Relaxed structures from a DFT study of SiI2CH2CHCH2 adsorbed on Ni/Si-terminated NiSi(010) (axes b < a < c)

They can include metastable forms and reference structures, such as a clean host or a free molecule. Learned potentials proposed many of the starting structures, and made any amorphous part.

A slab (C3H5I2Ni40Si41), relaxed in rev-vdW-DF2 with the first 32 atoms held:
91
Lattice="11.2008 0 0 -5.6004 10.3126 0 0 0 22.5" pbc="T T F"
Ni 1.742 0.04 6
Ni 7.342 0.04 6
Si -0.473 0.931 6
Si 5.128 0.931 6
Ni 1.058 2.618 6
Ni 6.659 2.618 6
Si 3.273 3.509 6
Si 8.873 3.509 6
Ni 1.742 5.196 6
Ni 7.343 5.196 6
Si -0.473 6.087 6
Si 5.128 6.087 6
Ni 1.058 7.774 6
Ni 6.659 7.774 6
Si -2.328 8.666 6
Si 3.273 8.666 6
Si 2.328 1.647 7.682
Si 7.928 1.647 7.682
Ni -1.058 2.538 7.682
Ni 4.542 2.538 7.682
Si 0.473 4.225 7.682
Si 6.073 4.225 7.682
Ni -1.742 5.117 7.682
Ni 3.858 5.117 7.682
Si -3.273 6.803 7.682
Si 2.328 6.803 7.682
Ni -1.058 7.695 7.682
Ni 4.542 7.695 7.682
Si 0.473 9.382 7.682
Si 6.073 9.382 7.682
Ni -1.742 10.273 7.682
Ni 3.858 10.273 7.682
Si 5.163 0.937 9.326
Si 3.218 3.506 9.301
Ni 7.385 5.202 9.345
Si 5.208 6.093 9.281
Ni 1.022 7.776 9.338
Si 3.246 8.702 9.317
Ni 1.744 0.04 9.382
Ni 7.346 0.064 9.376
Si -0.471 0.944 9.352
Ni 1.036 2.632 9.358
Ni 6.693 2.643 9.395
Si 8.901 3.514 9.375
Ni 1.702 5.21 9.37
Si -0.52 6.084 9.381
Ni 6.683 7.793 9.362
Si -2.33 8.63 9.371
Ni 3.881 5.136 10.845
Ni 4.542 2.56 10.916
Ni 4.546 7.7 10.895
Si 2.392 1.675 10.994
Si 6.065 4.297 11.032
Si 2.376 6.836 10.951
Si 0.409 9.331 11.003
Si 6.034 9.398 11.037
Ni -1.744 10.26 10.976
Ni 3.901 10.29 11.044
Si 7.979 1.662 11.078
Ni -1.063 2.535 11.079
Si 0.44 4.225 11.07
Ni -1.743 5.077 11.137
Si -3.322 6.709 11.11
Ni -1.12 7.646 11.124
Ni 7.323 0.012 12.475
Ni 1.729 0.126 12.503
Ni 1.195 2.696 12.542
Ni 6.56 2.656 12.473
Ni 1.861 5.251 12.455
Ni 1.136 7.81 12.522
Si 5.198 0.887 12.591
Si 3.349 3.542 12.631
Si 5.014 6.077 12.627
Ni 6.564 7.806 12.554
Si 3.258 8.611 12.603
Si -2.49 8.688 12.623
Si -0.311 6.087 12.682
Si -0.383 1.02 12.751
Si 8.715 3.439 12.776
Ni 7.191 5.22 12.769
H 8.955 0.65 14.411
C 9.841 1.307 14.398
C 9.418 2.786 14.487
H 0.307 3.424 14.575
Si -0.894 5.491 14.851
H 8.534 2.863 15.149
C -0.66 3.635 15.096
H 10.469 1.029 15.263
I 7.811 5.902 15.273
H -0.501 3.376 16.158
I 0.423 6.776 16.501

A slab (C3H5I2Ni40Si41), relaxed in rev-vdW-DF2 with the first 32 atoms held:
91
Lattice="11.2008 0 0 -5.6004 10.3126 0 0 0 22.5" pbc="T T F"
Ni 1.742 0.04 6
Ni 7.342 0.04 6
Si -0.473 0.931 6
Si 5.128 0.931 6
Ni 1.058 2.618 6
Ni 6.659 2.618 6
Si 3.273 3.509 6
Si 8.873 3.509 6
Ni 1.742 5.196 6
Ni 7.343 5.196 6
Si -0.473 6.087 6
Si 5.128 6.087 6
Ni 1.058 7.774 6
Ni 6.659 7.774 6
Si -2.328 8.666 6
Si 3.273 8.666 6
Si 2.328 1.647 7.682
Si 7.928 1.647 7.682
Ni -1.058 2.538 7.682
Ni 4.542 2.538 7.682
Si 0.473 4.225 7.682
Si 6.073 4.225 7.682
Ni -1.742 5.117 7.682
Ni 3.858 5.117 7.682
Si -3.273 6.803 7.682
Si 2.328 6.803 7.682
Ni -1.058 7.695 7.682
Ni 4.542 7.695 7.682
Si 0.473 9.382 7.682
Si 6.073 9.382 7.682
Ni -1.742 10.273 7.682
Ni 3.858 10.273 7.682
Si 5.156 0.941 9.328
Si 3.23 3.473 9.319
Si 5.169 6.121 9.31
Ni 1.044 7.794 9.347
Ni 6.667 7.811 9.329
Si 3.27 8.701 9.338
Ni 1.745 0.036 9.36
Ni 7.349 0.074 9.378
Si -0.47 0.931 9.361
Ni 1.038 2.621 9.362
Ni 6.673 2.621 9.355
Si 8.873 3.51 9.365
Ni 1.71 5.194 9.376
Ni 7.358 5.211 9.427
Si -0.471 6.095 9.353
Si -2.312 8.663 9.359
Ni 3.822 5.107 10.839
Si 2.333 1.616 11.024
Ni 4.506 2.493 11.028
Si 5.979 4.142 10.974
Si 2.348 6.849 10.982
Si -3.242 6.89 11.023
Ni 4.546 7.727 11.015
Si 0.465 9.364 11.024
Ni -1.714 10.273 10.978
Ni 3.878 10.293 11.039
Ni -1.084 2.545 11.059
Si 0.424 4.232 11.069
Ni -1.715 5.137 11.052
Ni -1.067 7.677 11.091
Si 6.12 9.321 11.09
Si 7.928 1.711 11.151
Ni 7.279 5.245 12.381
Ni 1.811 5.267 12.468
Si 5.08 6.036 12.48
Ni 1.797 0.046 12.592
Ni 7.322 0.057 12.566
Si -0.322 0.904 12.594
Si 5.214 0.898 12.648
Ni 1.104 2.652 12.553
Si 3.214 3.523 12.621
Ni 1.073 7.8 12.561
Ni 6.64 2.724 12.736
Si -2.279 8.705 12.73
Si 3.182 8.651 12.655
Si 8.834 3.612 12.75
Si -0.37 6.04 12.789
Ni 6.741 7.705 12.787
H -0.439 3.223 14.318
C -1.348 3.845 14.381
Si 7.491 6.068 14.411
C -0.962 5.332 14.521
H -0.02 5.398 15.1
H 9.287 3.494 15.261
I 6.199 3.888 15.29
C -2.03 6.13 15.283
H -1.756 7.194 15.38
I 6.076 7.926 15.52
H -2.149 5.724 16.305

A slab (C3H5I2Ni40Si41), relaxed in rev-vdW-DF2 with the first 32 atoms held:
91
Lattice="11.2008 0 0 -5.6004 10.3126 0 0 0 22.5" pbc="T T F"
Ni 1.742 0.04 6
Ni 7.342 0.04 6
Si -0.473 0.931 6
Si 5.128 0.931 6
Ni 1.058 2.618 6
Ni 6.659 2.618 6
Si 3.273 3.509 6
Si 8.873 3.509 6
Ni 1.742 5.196 6
Ni 7.343 5.196 6
Si -0.473 6.087 6
Si 5.128 6.087 6
Ni 1.058 7.774 6
Ni 6.659 7.774 6
Si -2.328 8.666 6
Si 3.273 8.666 6
Si 2.328 1.647 7.682
Si 7.928 1.647 7.682
Ni -1.058 2.538 7.682
Ni 4.542 2.538 7.682
Si 0.473 4.225 7.682
Si 6.073 4.225 7.682
Ni -1.742 5.117 7.682
Ni 3.858 5.117 7.682
Si -3.273 6.803 7.682
Si 2.328 6.803 7.682
Ni -1.058 7.695 7.682
Ni 4.542 7.695 7.682
Si 0.473 9.382 7.682
Si 6.073 9.382 7.682
Ni -1.742 10.273 7.682
Ni 3.858 10.273 7.682
Ni 1.776 0.043 9.348
Si -0.42 0.943 9.295
Ni 1.08 2.637 9.348
Si 8.85 3.541 9.324
Si 5.178 6.075 9.325
Si 3.22 8.673 9.303
Ni 7.31 0.054 9.376
Si 5.106 0.945 9.369
Ni 6.637 2.638 9.371
Si 3.291 3.486 9.376
Ni 1.74 5.196 9.368
Ni 7.353 5.217 9.354
Si -0.489 6.104 9.362
Ni 1.029 7.789 9.364
Ni 6.689 7.779 9.386
Si -2.312 8.647 9.38
Ni -1.064 2.543 10.924
Ni 4.54 7.7 10.912
Ni 3.875 10.288 10.903
Si 2.35 1.637 11.046
Si 7.964 1.662 10.978
Si 0.446 4.227 11.026
Ni 3.889 5.106 10.967
Si 2.385 6.813 10.981
Si 6.019 9.409 10.963
Ni 4.531 2.511 11.135
Si 6.083 4.228 11.083
Ni -1.738 5.109 11.053
Si -3.269 6.765 11.124
Ni -1.101 7.69 11.122
Si 0.409 9.383 11.064
Ni -1.741 10.262 11.065
Ni 1.6 0.099 12.515
Ni 7.413 0.071 12.466
Ni 1.019 2.645 12.537
Ni 6.69 2.597 12.544
Ni 1.786 5.249 12.486
Ni 1.158 7.823 12.518
Ni 6.597 7.867 12.511
Si 8.802 3.441 12.614
Si -0.348 6.074 12.636
Si 5.142 6.114 12.604
Si 3.297 8.668 12.622
Si 10.673 0.941 12.653
Si 3.17 3.506 12.667
Ni 7.283 5.21 12.732
Si 5.227 0.845 12.785
Si -2.436 8.751 12.751
C 4.37 0.322 14.437
H 3.496 0.996 14.523
C -1.702 9.16 14.528
H 0.351 8.441 14.688
Si -0.906 6.398 14.87
C -0.643 8.251 15.159
H -2.602 9.114 15.168
H 5.053 0.561 15.273
I 7.851 5.844 15.341
H -0.522 8.474 16.235
I 0.523 5.1 16.416

A slab (C3H5I2Ni40Si41), relaxed in rev-vdW-DF2 with the first 32 atoms held:
91
Lattice="11.2008 0 0 -5.6004 10.3126 0 0 0 22.5" pbc="T T F"
Ni 1.742 0.04 6
Ni 7.342 0.04 6
Si -0.473 0.931 6
Si 5.128 0.931 6
Ni 1.058 2.618 6
Ni 6.659 2.618 6
Si 3.273 3.509 6
Si 8.873 3.509 6
Ni 1.742 5.196 6
Ni 7.343 5.196 6
Si -0.473 6.087 6
Si 5.128 6.087 6
Ni 1.058 7.774 6
Ni 6.659 7.774 6
Si -2.328 8.666 6
Si 3.273 8.666 6
Si 2.328 1.647 7.682
Si 7.928 1.647 7.682
Ni -1.058 2.538 7.682
Ni 4.542 2.538 7.682
Si 0.473 4.225 7.682
Si 6.073 4.225 7.682
Ni -1.742 5.117 7.682
Ni 3.858 5.117 7.682
Si -3.273 6.803 7.682
Si 2.328 6.803 7.682
Ni -1.058 7.695 7.682
Ni 4.542 7.695 7.682
Si 0.473 9.382 7.682
Si 6.073 9.382 7.682
Ni -1.742 10.273 7.682
Ni 3.858 10.273 7.682
Si 5.157 0.937 9.326
Ni 1.036 2.627 9.342
Si 3.223 3.509 9.303
Ni 7.382 5.204 9.338
Si 5.187 6.102 9.296
Ni 1.032 7.779 9.348
Si 3.265 8.697 9.338
Ni 1.737 0.036 9.391
Ni 7.349 0.058 9.374
Si -0.467 0.93 9.352
Ni 6.688 2.638 9.378
Si 8.897 3.52 9.368
Ni 1.705 5.212 9.374
Si -0.513 6.089 9.383
Ni 6.679 7.789 9.376
Si -2.331 8.64 9.367
Ni 4.53 2.554 10.925
Ni 3.867 5.13 10.874
Si 2.381 1.68 10.991
Ni -1.06 2.528 11.049
Si 6.043 4.277 10.99
Si 2.381 6.836 10.968
Ni 4.549 7.696 10.958
Si 0.41 9.353 11.004
Ni -1.748 10.272 10.985
Si 7.973 1.667 11.064
Si 0.448 4.195 11.051
Si -3.307 6.723 11.103
Ni -1.107 7.666 11.103
Si 6.04 9.388 11.069
Ni 3.903 10.3 11.06
Ni -1.726 5.093 11.154
Ni 7.314 0.041 12.485
Ni 1.724 0.14 12.52
Ni 1.202 2.697 12.547
Ni 6.566 2.666 12.47
Ni 1.825 5.239 12.468
Ni 1.132 7.826 12.513
Si 5.191 0.909 12.602
Si 5.092 6.021 12.625
Ni 6.588 7.771 12.581
Si -2.507 8.689 12.603
Si 3.238 8.654 12.615
Si 3.348 3.543 12.66
Si 8.743 3.464 12.722
Ni 7.227 5.175 12.731
Si -0.294 6.106 12.665
Si -0.396 1.038 12.775
C 9.869 1.426 14.43
C 9.498 2.923 14.42
H 8.962 0.802 14.51
H -0.765 3.507 14.509
Si 7.776 5.036 14.881
I -1.119 6.454 15.244
H 10.517 1.184 15.29
C 8.509 3.381 15.506
H 7.654 2.681 15.562
H 8.961 3.45 16.509
I 6.32 5.973 16.678

A slab (C3H5I2Ni40Si41), relaxed in rev-vdW-DF2 with the first 32 atoms held:
91
Lattice="11.2008 0 0 -5.6004 10.3126 0 0 0 22.5" pbc="T T F"
Ni 1.742 0.04 6
Ni 7.342 0.04 6
Si -0.473 0.931 6
Si 5.128 0.931 6
Ni 1.058 2.618 6
Ni 6.659 2.618 6
Si 3.273 3.509 6
Si 8.873 3.509 6
Ni 1.742 5.196 6
Ni 7.343 5.196 6
Si -0.473 6.087 6
Si 5.128 6.087 6
Ni 1.058 7.774 6
Ni 6.659 7.774 6
Si -2.328 8.666 6
Si 3.273 8.666 6
Si 2.328 1.647 7.682
Si 7.928 1.647 7.682
Ni -1.058 2.538 7.682
Ni 4.542 2.538 7.682
Si 0.473 4.225 7.682
Si 6.073 4.225 7.682
Ni -1.742 5.117 7.682
Ni 3.858 5.117 7.682
Si -3.273 6.803 7.682
Si 2.328 6.803 7.682
Ni -1.058 7.695 7.682
Ni 4.542 7.695 7.682
Si 0.473 9.382 7.682
Si 6.073 9.382 7.682
Ni -1.742 10.273 7.682
Ni 3.858 10.273 7.682
Si 5.15 0.961 9.326
Ni 1.042 2.634 9.345
Ni 6.675 2.644 9.343
Si 3.254 3.541 9.314
Ni 7.359 5.188 9.339
Si -0.454 6.094 9.33
Si 5.145 6.095 9.348
Si -2.354 8.659 9.34
Ni 1.715 0.048 9.393
Ni 7.349 0.054 9.409
Si -0.494 0.949 9.37
Si 8.889 3.483 9.372
Ni 1.744 5.22 9.356
Ni 1.069 7.774 9.368
Ni 6.648 7.787 9.382
Si 3.28 8.67 9.363
Si 0.362 9.338 10.945
Si 2.36 1.71 10.989
Ni 4.548 2.607 10.957
Si 0.472 4.198 11.029
Ni -1.714 5.103 10.98
Ni 3.904 5.121 11.014
Si -3.266 6.747 11.013
Ni -1.093 7.649 11.037
Ni -1.757 10.283 10.955
Si 7.931 1.72 11.086
Ni -1.074 2.52 11.127
Si 6.131 4.199 11.069
Si 2.377 6.813 11.073
Ni 4.523 7.691 11.069
Si 5.992 9.404 11.057
Ni 3.84 10.294 11.066
Ni 1.784 0.111 12.449
Ni 7.216 0.054 12.461
Si 5.122 1.012 12.507
Ni 1.055 7.838 12.544
Ni 6.669 7.796 12.515
Ni 1.099 2.647 12.57
Ni 1.758 5.21 12.557
Ni 7.368 5.23 12.614
Si -0.363 6.035 12.634
Si -2.446 8.66 12.576
Ni 6.698 2.666 12.738
Si 3.235 3.484 12.684
Si 8.884 3.572 12.734
Si 5.231 6.045 12.662
Si 3.225 8.752 12.73
Si -0.364 0.876 12.772
C 10.118 0.283 14.453
C 3.928 9.166 14.508
Si 1.289 9.928 14.601
H 9.333 1.02 14.702
H 4.714 8.436 14.77
H 10.913 0.401 15.212
I -0.865 8.805 15.421
C 2.757 9.087 15.502
I 6.605 2.041 15.572
H 2.463 8.042 15.701
H 2.979 9.579 16.464
